Relaxed point defects in SeAs2Li8 (R-3m)

Each is one defect in a periodic cell, named by the atoms that it adds and removes. Nearby atoms may have rearranged, and its site needn't be the most stable one. Unless it was free, the lattice is the bulk crystal's, which may come from another functional.

Se in place of one As atom (As31Li128Se17, charge +1), relaxed in r2SCAN+rVV10:
176
Lattice="8.6147 -4.9737 -11.2491 0 9.9474 -11.2491 8.6147 4.9737 11.2491" pbc="T T T"
Li 8.616 4.974 -20.032
As 8.616 2.498 -18.818
As 6.469 6.216 -18.819
As 10.762 6.216 -18.819
Li 8.616 4.975 -17.546
Li 8.616 2.331 -16.268
Li 6.323 6.295 -16.269
Li 10.907 6.294 -16.269
Li 6.447 3.725 -14.962
Li 10.78 3.723 -14.955
Li 8.615 7.48 -14.976
Li 8.612 -0.043 -14.95
Se 8.614 4.97 -14.891
Li 4.271 7.486 -14.945
Li 12.959 7.484 -14.945
Li 8.612 2.353 -13.704
Li 6.356 6.283 -13.706
Li 10.875 6.284 -13.705
Li 8.613 -2.488 -12.178
Li 6.438 1.237 -12.158
Li 10.788 1.238 -12.159
Li 4.292 4.962 -12.16
Li 12.937 4.96 -12.16
Li 2.152 8.707 -12.179
Li 6.465 8.727 -12.159
Li 10.764 8.726 -12.159
Li 15.077 8.705 -12.179
Li 8.614 4.975 -12.047
Se 8.614 2.498 -11.26
Se 6.471 6.213 -11.26
Se 10.759 6.211 -11.26
Se 6.46 -1.243 -11.25
Se 2.155 6.218 -11.249
Li 8.615 -0.006 -10.324
Li 6.442 3.719 -10.308
Li 10.789 3.718 -10.308
Li 4.304 7.464 -10.324
Li 8.616 7.484 -10.308
Li 12.928 7.462 -10.324
Li 6.46 -1.233 -8.78
Li 10.77 -1.233 -8.78
Li 4.302 2.484 -8.775
Li 8.615 2.496 -8.775
Li 12.928 2.483 -8.775
Li 2.162 6.212 -8.779
Li 6.469 6.214 -8.775
Li 10.762 6.213 -8.775
Li 15.069 6.211 -8.78
Li 4.317 9.944 -8.78
Li 12.914 9.944 -8.78
Li 8.616 9.954 -8.775
Li 8.616 -2.476 -7.571
As 4.311 0.003 -7.589
As 8.615 0.011 -7.594
As 12.92 0.002 -7.589
Li 10.77 1.249 -7.567
Li 6.462 1.25 -7.567
As 2.156 3.736 -7.589
As 6.464 3.735 -7.592
As 10.767 3.734 -7.593
As 15.075 3.734 -7.589
Li 4.315 4.968 -7.566
Li 8.616 4.972 -7.551
Li 12.916 4.966 -7.567
As 4.315 7.46 -7.593
As 8.616 7.461 -7.592
As 12.917 7.459 -7.594
Li 2.166 8.696 -7.568
Li 6.47 8.698 -7.567
Li 10.763 8.698 -7.567
Li 15.067 8.696 -7.569
As 6.461 11.191 -7.589
As 10.771 11.191 -7.589
Li 6.464 -1.211 -6.283
Li 10.767 -1.213 -6.283
Li 4.31 2.49 -6.271
Li 8.615 2.493 -6.27
Li 12.919 2.487 -6.271
Li 2.181 6.204 -6.282
Li 6.465 6.216 -6.269
Li 10.765 6.215 -6.269
Li 15.048 6.203 -6.282
Li 4.335 9.929 -6.282
Li 8.617 9.944 -6.271
Li 12.896 9.93 -6.283
Li 4.291 0.008 -4.996
Li 8.614 0.02 -4.998
Li 12.939 0.005 -4.996
Li 2.15 3.713 -4.996
Li 6.457 3.731 -4.992
Li 10.771 3.728 -4.992
Li 15.077 3.712 -4.996
Li 4.319 7.455 -4.996
Li 8.616 7.464 -4.992
Li 12.909 7.453 -4.997
Li 6.476 11.202 -4.996
Li 10.756 11.204 -4.996
As 6.459 -1.265 -3.67
As 10.771 -1.265 -3.67
Li 2.149 1.245 -3.702
Li 6.457 1.244 -3.702
Li 10.771 1.242 -3.701
Li 15.078 1.243 -3.702
As 4.303 2.483 -3.669
As 8.614 2.479 -3.67
As 12.926 2.483 -3.669
Li 4.3 4.976 -3.701
Li 8.614 4.977 -3.7
Li 12.926 4.975 -3.702
As 2.134 6.222 -3.669
As 6.456 6.218 -3.669
As 10.774 6.218 -3.67
As 15.094 6.223 -3.669
Li 6.458 8.711 -3.702
Li 10.771 8.712 -3.702
As 8.614 9.949 -3.669
As 4.29 9.957 -3.669
As 12.938 9.958 -3.67
Li 8.615 12.44 -3.702
Li 4.292 0.01 -2.475
Li 8.614 0.008 -2.477
Li 12.938 0.007 -2.475
Li 2.151 3.714 -2.475
Li 6.458 3.731 -2.48
Li 10.77 3.728 -2.48
Li 15.076 3.712 -2.475
Li 4.317 7.455 -2.475
Li 8.616 7.464 -2.48
Li 12.914 7.456 -2.476
Li 6.476 11.2 -2.475
Li 10.755 11.202 -2.475
Li 4.312 2.493 -0.929
Li 8.614 2.494 -0.93
Li 12.915 2.49 -0.929
Li 6.467 6.215 -0.929
Li 10.762 6.215 -0.929
Li 8.616 9.942 -0.929
Se 0 0 0.002
Se 4.309 0.002 -0.001
Se 8.616 0.004 -0.003
Se 12.922 -0.001 -0.001
Se 2.153 3.731 0
Se 6.462 3.73 -0.003
Se 10.769 3.731 -0.004
Se 4.31 7.459 -0.002
Se 8.615 7.461 -0.003
Se 12.919 7.46 -0.003
Se 6.462 11.19 -0.001
Li 2.155 1.243 0.919
Li 15.077 1.243 0.919
Li 6.463 1.252 0.927
Li 10.769 1.252 0.927
Li 4.317 4.969 0.927
Li 8.616 4.973 0.924
Li 12.914 4.97 0.927
Li 6.47 8.698 0.927
Li 10.762 8.699 0.927
Li 8.616 12.434 0.919
Li 6.466 3.733 2.472
Li 10.765 3.733 2.472
Li 8.615 7.455 2.472
Li 4.31 2.485 3.688
Li 8.617 2.484 3.693
Li 12.923 2.486 3.687
As 8.616 4.976 3.66
Li 6.462 6.214 3.693
Li 10.769 6.215 3.692
Li 8.616 9.944 3.688
Li 6.465 3.731 4.978
Li 10.766 3.733 4.977
Li 8.614 7.456 4.977
Li 8.615 4.974 6.257
As 6.471 3.733 7.582
As 10.758 3.734 7.582
As 8.613 7.446 7.582
Li 8.615 4.974 8.77

One interstitial Li atom (As32Li129Se16, charge +1), relaxed in r2SCAN+rVV10:
177
Lattice="8.6147 -4.9737 -11.2491 0 9.9474 -11.2491 8.6147 4.9737 11.2491" pbc="T T T"
Li 8.577 4.954 -20.023
As 10.82 6.25 -18.884
As 8.611 2.493 -18.834
As 6.463 6.215 -18.833
Li 8.598 4.963 -17.511
Li 8.608 2.486 -16.234
Li 6.456 6.214 -16.234
Li 10.774 6.224 -16.241
Li 8.611 0.004 -14.953
Li 10.765 3.728 -14.95
Li 4.305 7.46 -14.952
Li 6.457 3.732 -14.949
As 8.615 4.973 -14.921
Li 8.607 7.465 -14.948
Li 12.92 7.463 -14.844
Li 8.609 2.484 -13.728
Li 6.455 6.216 -13.728
Li 10.743 6.203 -13.731
Li 8.597 -2.499 -12.185
Li 6.458 1.245 -12.183
Li 10.769 1.265 -12.184
Li 4.306 4.973 -12.183
Li 8.61 4.974 -12.179
Li 12.921 4.995 -12.181
Li 2.133 8.696 -12.186
Li 6.478 8.698 -12.184
Li 10.783 8.696 -12.181
Li 15.058 8.695 -12.182
Se 6.473 -1.244 -11.25
Se 12.922 2.52 -11.257
Se 2.158 6.228 -11.25
Se 10.766 6.217 -11.254
Se 8.64 9.933 -11.256
Se 17.201 9.932 -11.257
Se 8.62 2.477 -11.249
Se 6.454 6.229 -11.249
Li 8.606 0.005 -10.317
Li 6.458 3.728 -10.323
Li 10.759 3.741 -10.319
Li 8.619 7.447 -10.319
Li 4.307 7.452 -10.316
Li 12.922 7.46 -10.317
Li 6.455 -1.246 -8.772
Li 4.307 2.487 -8.78
Li 8.615 2.494 -8.772
Li 12.922 2.53 -8.774
Li 2.148 6.213 -8.773
Li 6.466 6.215 -8.772
Li 10.777 6.222 -8.773
Li 15.067 6.223 -8.774
Li 8.65 9.925 -8.773
Li 12.922 9.938 -8.775
Li 10.695 -1.198 -8.724
Li 4.313 9.871 -8.725
Li 8.612 -2.501 -7.559
As 12.922 -0.057 -7.64
As 4.308 -0.002 -7.587
As 8.611 0.005 -7.575
Li 6.458 1.243 -7.554
Li 10.778 1.252 -7.558
As 2.15 3.735 -7.587
As 6.465 3.735 -7.586
As 10.774 3.735 -7.584
As 15.071 3.734 -7.585
Li 4.308 4.968 -7.555
Li 8.62 4.974 -7.554
As 4.307 7.46 -7.575
As 8.619 7.467 -7.584
As 12.923 7.463 -7.586
Li 2.142 8.705 -7.567
Li 6.474 8.704 -7.554
As 6.413 11.223 -7.635
As 10.769 11.188 -7.585
Li 12.923 4.981 -7.541
Li 10.778 8.697 -7.541
Li 15.068 8.697 -7.541
Li 6.453 -1.249 -6.261
Li 4.307 2.487 -6.277
Li 8.615 2.497 -6.261
Li 12.923 2.507 -6.263
Li 2.145 6.215 -6.262
Li 6.469 6.212 -6.261
Li 10.772 6.219 -6.26
Li 15.072 6.219 -6.261
Li 8.632 9.938 -6.263
Li 12.922 9.943 -6.261
Li 10.679 -1.194 -6.249
Li 4.299 9.842 -6.249
Li 4.306 0.001 -4.989
Li 8.581 0.019 -4.973
Li 12.925 -0.01 -4.996
Li 2.154 3.73 -4.989
Li 6.459 3.73 -4.988
Li 10.77 3.737 -4.985
Li 15.074 3.737 -4.986
Li 4.307 7.423 -4.973
Li 8.619 7.459 -4.985
Li 12.922 7.461 -4.986
Li 6.45 11.192 -4.994
Li 10.773 11.187 -4.986
As 6.455 -1.242 -3.655
As 10.769 -1.248 -3.68
Li 2.157 1.248 -3.693
Li 6.455 1.249 -3.692
Li 10.764 1.249 -3.703
Li 15.078 1.249 -3.703
As 4.306 2.484 -3.688
As 8.609 2.486 -3.655
As 12.922 2.482 -3.675
Li 4.305 4.971 -3.693
Li 8.616 4.978 -3.703
Li 12.921 4.979 -3.7
As 2.153 6.21 -3.655
As 6.459 6.209 -3.655
As 10.767 6.215 -3.666
As 15.075 6.215 -3.666
Li 6.46 8.701 -3.7
Li 10.769 8.705 -3.7
As 4.306 9.948 -3.681
As 8.612 9.945 -3.673
As 12.921 9.946 -3.667
Li 8.618 12.437 -3.705
Li 4.306 -0.01 -2.475
Li 8.615 0.001 -2.479
Li 12.921 0.028 -2.484
Li 2.144 3.735 -2.474
Li 6.469 3.736 -2.475
Li 10.767 3.735 -2.48
Li 15.076 3.735 -2.48
Li 4.305 7.462 -2.48
Li 8.618 7.457 -2.479
Li 12.921 7.461 -2.48
Li 6.485 11.177 -2.483
Li 10.771 11.189 -2.48
Li 4.307 2.487 -1.087
Li 8.629 2.477 -0.935
Li 12.921 2.49 -0.932
Li 6.458 6.239 -0.936
Li 10.769 6.219 -0.934
Li 8.616 9.947 -0.931
Se 12.922 0.002 -0.007
Se 4.305 0.091 0.046
Se 2.232 3.685 0.047
Se 6.382 3.687 0.045
Se 10.757 3.73 -0.001
Se 8.608 7.451 -0.001
Se 12.922 7.461 -0.005
Se 6.462 11.191 -0.006
Li 2.028 1.168 0.898
Li 6.583 1.172 0.901
Li 10.782 1.245 0.929
Li 15.062 1.246 0.928
Li 8.623 4.978 0.932
Li 12.923 4.977 0.924
Li 4.31 5.122 0.897
Li 6.471 8.715 0.929
Li 10.773 8.702 0.924
Li 8.61 12.421 0.929
Li 4.292 2.497 1.714
Li 10.776 3.727 2.476
Li 6.528 3.77 2.523
Li 8.616 7.467 2.476
Li 8.621 2.472 3.682
Li 12.924 2.478 3.695
As 8.619 4.977 3.673
Li 6.454 6.224 3.687
Li 10.773 6.216 3.693
Li 8.611 9.948 3.694
Li 4.311 2.485 4.301
Li 10.776 3.723 4.986
Li 6.557 3.777 4.998
Li 8.613 7.47 4.987
Li 8.648 4.993 6.275
As 6.458 3.727 7.567
As 10.771 3.731 7.593
As 8.619 7.46 7.594
Li 8.613 4.972 8.768

As in place of one Li atom (As33Li127Se16, charge +2), relaxed in r2SCAN+rVV10:
176
Lattice="8.6147 -4.9737 -11.2491 0 9.9474 -11.2491 8.6147 4.9737 11.2491" pbc="T T T"
Li 8.615 4.969 -20.044
As 8.615 2.476 -18.851
As 6.455 6.218 -18.851
As 10.776 6.218 -18.85
Li 8.615 4.969 -17.525
Li 8.616 2.491 -16.248
Li 6.465 6.212 -16.249
Li 10.76 6.213 -16.247
Li 8.612 0.005 -14.95
Li 4.311 7.46 -14.95
Li 12.918 7.457 -14.95
Li 6.472 3.738 -14.933
Li 10.754 3.738 -14.931
As 8.613 4.97 -14.93
Li 8.613 7.446 -14.931
Li 8.613 2.481 -13.748
Li 6.457 6.217 -13.748
Li 10.771 6.216 -13.747
Li 8.613 -2.497 -12.194
Li 6.464 1.222 -12.206
Li 10.761 1.22 -12.206
Li 4.291 4.988 -12.205
Li 8.614 4.971 -12.224
Li 12.937 4.987 -12.204
Li 2.145 8.707 -12.192
Li 6.44 8.708 -12.205
Li 10.789 8.707 -12.206
Li 15.083 8.706 -12.193
Se 8.613 2.481 -11.27
Se 6.459 6.216 -11.269
Se 10.771 6.215 -11.269
Li 6.46 3.728 -10.451
Li 10.766 3.725 -10.452
Li 8.617 7.457 -10.455
Li 8.613 -0.011 -10.35
Li 4.301 7.461 -10.349
Li 12.93 7.46 -10.35
Li 4.084 2.354 -8.853
Li 13.144 2.359 -8.851
Li 6.465 -1.267 -8.796
Li 10.762 -1.27 -8.796
Li 8.611 2.529 -8.815
Li 2.134 6.228 -8.795
Li 6.502 6.202 -8.813
Li 10.735 6.187 -8.815
Li 15.085 6.222 -8.794
Li 4.294 9.947 -8.794
Li 12.95 9.953 -8.796
Li 8.61 10.192 -8.848
Li 8.615 -2.501 -7.564
As 4.307 0.026 -7.601
As 8.614 0.001 -7.597
As 12.921 0.026 -7.601
Li 6.473 1.229 -7.6
Li 10.754 1.227 -7.608
As 2.178 3.715 -7.603
As 15.05 3.714 -7.601
As 6.555 3.785 -7.621
As 10.668 3.782 -7.627
Li 4.306 4.981 -7.62
Li 12.921 4.977 -7.58
As 8.618 7.358 -7.631
As 4.313 7.457 -7.596
As 12.919 7.455 -7.597
Li 2.148 8.701 -7.564
Li 6.447 8.695 -7.574
Li 10.789 8.697 -7.622
Li 15.083 8.7 -7.565
As 6.485 11.176 -7.598
As 10.746 11.176 -7.601
As 8.613 4.98 -6.75
Li 6.458 -1.255 -6.273
Li 10.77 -1.256 -6.273
Li 2.148 6.213 -6.274
Li 15.09 6.216 -6.273
Li 12.927 9.947 -6.273
Li 4.296 9.955 -6.271
Li 8.615 2.27 -6.2
Li 4.218 2.439 -6.233
Li 13.009 2.424 -6.232
Li 6.263 6.306 -6.198
Li 10.948 6.336 -6.2
Li 8.626 10.047 -6.231
Li 8.613 -0.089 -4.967
Li 4.318 -0.015 -4.982
Li 12.91 -0.022 -4.981
Li 2.144 3.748 -4.983
Li 6.44 3.713 -4.958
Li 10.789 3.718 -4.963
Li 15.08 3.745 -4.983
Li 4.232 7.505 -4.966
Li 8.609 7.483 -4.961
Li 12.998 7.499 -4.967
Li 6.444 11.184 -4.98
Li 10.792 11.189 -4.98
Li 8.614 4.974 -3.904
As 6.463 -1.252 -3.678
As 10.765 -1.253 -3.678
Li 2.153 1.246 -3.704
Li 6.461 1.234 -3.687
Li 10.767 1.233 -3.69
Li 15.074 1.244 -3.705
As 4.312 2.487 -3.681
As 8.614 2.473 -3.67
As 12.915 2.486 -3.683
Li 4.298 4.98 -3.685
Li 12.928 4.979 -3.686
As 2.149 6.219 -3.678
As 6.451 6.22 -3.669
As 10.777 6.221 -3.671
As 15.077 6.219 -3.677
Li 6.451 8.708 -3.683
Li 10.776 8.709 -3.69
As 4.301 9.944 -3.677
As 8.614 9.94 -3.682
As 12.927 9.946 -3.678
Li 8.615 12.435 -3.706
Li 4.299 -0.008 -2.488
Li 8.615 -0.015 -2.484
Li 12.929 -0.009 -2.488
Li 2.143 3.725 -2.489
Li 6.494 3.746 -2.479
Li 10.734 3.746 -2.481
Li 15.084 3.725 -2.489
Li 8.616 7.421 -2.48
Li 4.292 7.467 -2.484
Li 12.931 7.466 -2.485
Li 6.46 11.2 -2.487
Li 10.77 11.2 -2.487
Li 4.3 2.483 -0.955
Li 12.926 2.481 -0.956
Li 8.614 9.952 -0.954
Li 8.615 2.484 -0.931
Li 6.46 6.216 -0.93
Li 10.768 6.217 -0.932
Se 4.301 -0.004 -0.015
Se 8.615 -0.007 -0.014
Se 12.929 -0.005 -0.016
Se 2.148 3.722 -0.016
Se 6.459 3.727 -0.013
Se 10.77 3.728 -0.014
Se 15.08 3.722 -0.017
Se 4.303 7.46 -0.015
Se 8.615 7.46 -0.014
Se 12.925 7.461 -0.017
Se 6.463 11.195 -0.015
Se 10.766 11.196 -0.015
Li 2.146 1.234 0.903
Li 6.424 1.244 0.877
Li 10.807 1.243 0.878
Li 15.087 1.235 0.9
Li 4.29 4.935 0.877
Li 12.938 4.936 0.875
Li 8.615 4.971 0.893
Li 6.484 8.731 0.879
Li 10.746 8.733 0.878
Li 8.613 12.44 0.904
Li 6.492 3.747 2.454
Li 10.738 3.748 2.453
Li 8.614 7.425 2.455
Li 4.312 2.485 3.67
Li 12.919 2.484 3.673
As 8.615 4.972 3.661
Li 8.615 9.932 3.671
Li 8.616 2.521 3.762
Li 6.495 6.193 3.764
Li 10.734 6.194 3.765
Li 6.466 3.727 4.996
Li 10.764 3.731 4.995
Li 8.613 7.457 4.994
Li 8.614 4.974 6.266
As 6.458 3.726 7.57
As 10.771 3.727 7.57
As 8.613 7.46 7.569
Li 8.614 4.973 8.761
Se 8.615 4.971 11.231

As in place of one Se atom (As33Li128Se15, charge -1), relaxed in r2SCAN+rVV10:
176
Lattice="8.6147 -4.9737 -11.2491 0 9.9474 -11.2491 8.6147 4.9737 11.2491" pbc="T T T"
Li 8.617 4.971 -20.058
As 8.616 2.472 -18.802
As 6.447 6.227 -18.802
As 10.783 6.228 -18.802
Li 8.614 4.975 -17.524
Li 8.615 2.492 -16.228
Li 6.464 6.215 -16.228
Li 10.764 6.215 -16.228
Li 8.613 0.009 -14.961
Li 4.312 7.46 -14.96
Li 12.916 7.46 -14.961
Li 6.463 3.735 -14.95
Li 10.764 3.735 -14.95
As 8.614 4.971 -14.904
Li 8.613 7.46 -14.95
Li 8.614 2.488 -13.722
Li 6.462 6.217 -13.722
Li 10.767 6.216 -13.722
Li 6.455 1.241 -12.173
Li 10.772 1.242 -12.173
Li 4.302 4.972 -12.173
Li 8.614 4.974 -12.179
Li 12.926 4.971 -12.173
Li 6.461 8.711 -12.173
Li 10.767 8.709 -12.173
Li 8.613 -2.571 -12.14
Li 2.08 8.748 -12.14
Li 15.147 8.747 -12.138
Se 6.441 -1.209 -11.248
Se 4.307 2.487 -11.248
Se 8.614 2.493 -11.247
Se 2.174 6.182 -11.248
Se 6.466 6.214 -11.247
Se 10.763 6.214 -11.247
Li 8.614 -0.017 -10.336
Li 6.462 3.73 -10.321
Li 10.769 3.729 -10.321
Li 4.295 7.469 -10.335
Li 8.616 7.459 -10.321
Li 12.937 7.467 -10.335
Li 6.447 -1.263 -8.781
Li 10.781 -1.262 -8.781
Li 4.302 2.484 -8.771
Li 8.614 2.477 -8.773
Li 12.928 2.484 -8.771
Li 2.132 6.217 -8.78
Li 6.453 6.222 -8.773
Li 10.777 6.221 -8.773
Li 15.1 6.215 -8.78
Li 4.297 9.968 -8.78
Li 8.615 9.954 -8.771
Li 12.932 9.967 -8.78
Li 8.615 -2.506 -7.602
As 4.303 0.004 -7.587
As 8.615 -0.003 -7.588
As 12.926 0.005 -7.587
Li 6.459 1.233 -7.557
Li 10.771 1.233 -7.557
As 2.154 3.728 -7.587
As 6.459 3.732 -7.584
As 10.771 3.731 -7.584
As 15.077 3.728 -7.587
Li 4.301 4.974 -7.557
Li 8.616 4.971 -7.555
Li 12.931 4.973 -7.557
As 4.303 7.466 -7.587
As 8.615 7.465 -7.584
As 12.928 7.466 -7.588
Li 2.142 8.709 -7.595
Li 6.457 8.708 -7.557
Li 10.775 8.707 -7.557
Li 15.09 8.709 -7.599
As 6.465 11.196 -7.587
As 10.765 11.196 -7.587
Li 6.464 -1.259 -6.265
Li 10.764 -1.259 -6.265
Li 4.3 2.483 -6.261
Li 8.614 2.481 -6.265
Li 12.929 2.482 -6.261
Li 2.142 6.226 -6.264
Li 6.456 6.22 -6.264
Li 10.774 6.219 -6.264
Li 15.088 6.227 -6.264
Li 4.294 9.953 -6.264
Li 8.615 9.955 -6.261
Li 12.937 9.952 -6.264
Li 4.292 -0.004 -4.983
Li 8.614 -0.008 -4.987
Li 12.935 -0.005 -4.983
Li 2.141 3.72 -4.982
Li 6.455 3.728 -4.983
Li 10.773 3.727 -4.983
Li 15.087 3.72 -4.983
Li 4.3 7.465 -4.986
Li 8.615 7.467 -4.982
Li 12.929 7.464 -4.986
Li 6.464 11.206 -4.982
Li 10.765 11.206 -4.983
As 6.464 -1.248 -3.66
As 10.764 -1.249 -3.66
Li 6.454 1.241 -3.691
Li 10.773 1.24 -3.69
As 4.301 2.482 -3.659
As 8.613 2.482 -3.663
As 12.926 2.481 -3.659
Li 4.298 4.974 -3.69
Li 8.613 4.976 -3.692
Li 12.928 4.973 -3.69
As 2.152 6.219 -3.66
As 6.458 6.216 -3.663
As 10.77 6.215 -3.663
As 15.075 6.219 -3.66
Li 6.458 8.714 -3.69
Li 10.77 8.714 -3.69
As 4.303 9.943 -3.66
As 12.926 9.944 -3.66
As 8.614 9.95 -3.659
Li 2.138 1.238 -3.645
Li 15.087 1.238 -3.649
Li 8.614 12.452 -3.649
Li 4.297 -0.02 -2.466
Li 8.614 -0.006 -2.477
Li 12.932 -0.021 -2.466
Li 2.129 3.733 -2.466
Li 6.452 3.726 -2.474
Li 10.776 3.725 -2.474
Li 15.097 3.731 -2.466
Li 4.301 7.463 -2.476
Li 8.615 7.47 -2.474
Li 12.927 7.464 -2.476
Li 6.449 11.21 -2.466
Li 10.781 11.211 -2.466
Li 4.292 2.48 -0.912
Li 8.613 2.488 -0.926
Li 12.935 2.478 -0.911
Li 6.46 6.218 -0.926
Li 10.767 6.217 -0.926
Li 8.615 9.964 -0.911
As 0 0 0.001
Se 4.348 0 0.001
Se 8.614 0 0.001
Se 12.881 0 0.001
Se 6.466 3.734 0
Se 10.762 3.733 0
Se 2.173 3.765 0.001
Se 4.307 7.46 0.001
Se 8.615 7.454 0
Se 6.441 11.156 0.001
Li 2.082 1.2 0.891
Li 6.462 1.238 0.926
Li 10.768 1.236 0.926
Li 15.149 1.199 0.894
Li 4.303 4.976 0.926
Li 8.615 4.973 0.932
Li 12.926 4.975 0.926
Li 6.457 8.705 0.926
Li 10.774 8.706 0.926
Li 8.616 12.518 0.893
Li 6.462 3.731 2.475
Li 10.767 3.73 2.475
Li 8.615 7.459 2.475
Li 4.313 2.488 3.714
Li 8.615 2.488 3.703
Li 12.917 2.487 3.713
As 8.615 4.976 3.657
Li 6.465 6.213 3.703
Li 10.766 6.213 3.703
Li 8.616 9.938 3.713
Li 6.465 3.732 4.981
Li 10.764 3.732 4.981
Li 8.615 7.456 4.981
Li 8.615 4.975 6.277
As 6.446 3.719 7.556
As 10.782 3.72 7.555
As 8.613 7.475 7.555
Li 8.612 4.973 8.812

One Li vacancy (As32Li127Se16, charge -1), relaxed in r2SCAN+rVV10:
175
Lattice="8.6147 -4.9737 -11.2491 0 9.9474 -11.2491 8.6147 4.9737 11.2491" pbc="T T T"
Se 8.617 4.975 -22.465
Li 8.619 4.975 -19.787
As 8.618 2.414 -18.89
As 6.4 6.256 -18.889
As 10.834 6.256 -18.888
Li 8.616 2.83 -16.352
Li 6.755 6.054 -16.35
Li 10.491 6.041 -16.345
Li 8.614 0.051 -15.1
Li 4.348 7.44 -15.092
Li 12.883 7.44 -15.089
Li 6.463 3.736 -14.787
Li 10.765 3.733 -14.773
As 8.615 4.973 -14.796
Li 8.616 7.461 -14.788
Li 8.61 2.439 -13.757
Li 6.425 6.241 -13.756
Li 10.807 6.241 -13.753
Li 8.615 -2.495 -12.168
Li 6.46 1.242 -12.187
Li 10.766 1.239 -12.186
Li 4.304 4.979 -12.187
Li 8.613 4.974 -12.17
Li 12.924 4.976 -12.184
Li 2.146 8.71 -12.168
Li 6.459 8.705 -12.186
Li 10.774 8.708 -12.184
Li 15.085 8.711 -12.167
Se 6.465 -1.238 -11.26
Se 2.158 6.218 -11.26
Se 8.615 2.475 -11.246
Se 6.452 6.224 -11.246
Se 10.78 6.222 -11.245
Li 8.618 -0.006 -10.319
Li 6.466 3.733 -10.324
Li 10.765 3.731 -10.322
Li 4.305 7.462 -10.319
Li 8.618 7.455 -10.323
Li 12.928 7.464 -10.317
Li 6.504 -1.275 -8.772
Li 10.731 -1.276 -8.77
Li 4.307 2.488 -8.778
Li 8.616 2.469 -8.77
Li 12.924 2.485 -8.777
Li 6.448 6.225 -8.77
Li 10.785 6.226 -8.768
Li 2.148 6.267 -8.772
Li 15.085 6.268 -8.771
Li 4.263 9.927 -8.771
Li 8.619 9.949 -8.777
Li 12.969 9.933 -8.772
As 4.3 0.011 -7.59
As 8.617 -0.028 -7.583
As 12.934 0.011 -7.589
As 2.157 3.72 -7.592
As 6.458 3.73 -7.587
As 10.775 3.729 -7.586
As 15.076 3.721 -7.591
As 4.283 7.477 -7.584
As 8.618 7.468 -7.587
As 12.951 7.478 -7.584
As 6.475 11.197 -7.589
As 10.759 11.198 -7.591
Li 6.467 1.222 -7.548
Li 10.768 1.22 -7.547
Li 4.294 4.984 -7.548
Li 8.617 4.971 -7.55
Li 12.939 4.984 -7.547
Li 6.447 8.707 -7.55
Li 10.79 8.709 -7.547
Li 8.618 -2.578 -7.39
Li 2.085 8.743 -7.395
Li 15.152 8.745 -7.4
Li 6.405 -1.301 -6.265
Li 10.826 -1.306 -6.263
Li 4.31 2.487 -6.28
Li 8.617 2.46 -6.263
Li 12.921 2.486 -6.279
Li 2.073 6.197 -6.266
Li 6.437 6.231 -6.263
Li 10.792 6.232 -6.263
Li 15.159 6.198 -6.265
Li 8.616 9.946 -6.279
Li 4.291 10.026 -6.265
Li 12.949 10.025 -6.265
Li 8.616 -0.063 -4.997
Li 4.304 0.028 -4.992
Li 12.925 0.023 -4.991
Li 2.174 3.716 -4.993
Li 6.466 3.732 -4.995
Li 10.766 3.734 -4.994
Li 15.054 3.713 -4.993
Li 4.249 7.493 -4.997
Li 8.613 7.457 -4.995
Li 12.979 7.494 -4.998
Li 6.489 11.183 -4.99
Li 10.75 11.182 -4.993
As 6.475 -1.239 -3.667
As 10.757 -1.239 -3.663
Li 2.152 1.247 -3.69
Li 6.466 1.245 -3.713
Li 10.765 1.247 -3.713
Li 15.076 1.246 -3.69
As 4.309 2.485 -3.677
As 8.616 2.49 -3.667
As 12.921 2.485 -3.676
Li 4.309 4.979 -3.715
Li 8.614 4.977 -3.701
Li 12.92 4.982 -3.714
As 2.166 6.223 -3.665
As 6.465 6.211 -3.667
As 10.764 6.213 -3.667
As 15.063 6.223 -3.667
Li 6.457 8.703 -3.713
Li 10.769 8.704 -3.716
As 4.304 9.93 -3.666
As 8.615 9.943 -3.677
As 12.923 9.931 -3.665
Li 8.616 12.439 -3.69
Li 4.319 -0.041 -2.488
Li 8.618 0.032 -2.487
Li 12.912 -0.04 -2.488
Li 6.459 3.728 -2.487
Li 10.772 3.731 -2.487
Li 2.122 3.761 -2.489
Li 15.109 3.762 -2.489
Li 4.336 7.442 -2.488
Li 12.893 7.447 -2.489
Li 8.613 7.463 -2.487
Li 6.42 11.203 -2.487
Li 10.809 11.203 -2.489
Li 4.289 2.476 -0.943
Li 8.616 2.49 -0.934
Li 12.943 2.479 -0.943
Li 6.462 6.215 -0.933
Li 10.766 6.218 -0.934
Li 8.613 9.971 -0.943
Se 4.312 -0.004 -0.01
Se 8.617 0.002 -0.006
Se 12.923 -0.002 -0.01
Se 2.152 3.732 -0.01
Se 6.459 3.727 -0.007
Se 10.774 3.729 -0.008
Se 4.309 7.458 -0.006
Se 8.615 7.465 -0.008
Se 12.921 7.461 -0.007
Se 6.457 11.191 -0.01
Li 6.454 1.233 0.93
Li 10.783 1.236 0.93
Li 4.295 4.966 0.931
Li 8.617 4.973 0.907
Li 12.938 4.97 0.929
Li 6.459 8.716 0.93
Li 10.771 8.718 0.929
Li 2.139 1.231 0.957
Li 15.098 1.234 0.956
Li 8.617 12.456 0.956
Li 6.486 3.743 2.467
Li 10.748 3.743 2.467
Li 8.616 7.433 2.466
Li 4.338 2.502 3.591
Li 12.896 2.5 3.593
As 8.616 4.977 3.648
Li 8.618 9.912 3.587
Li 8.618 2.486 3.694
Li 6.464 6.214 3.694
Li 10.769 6.214 3.693
Li 6.455 3.726 4.975
Li 10.776 3.727 4.975
Li 8.615 7.469 4.974
Li 8.615 4.975 6.258
As 6.45 3.721 7.57
As 10.781 3.722 7.569
As 8.615 7.472 7.569
Li 8.616 4.974 8.784
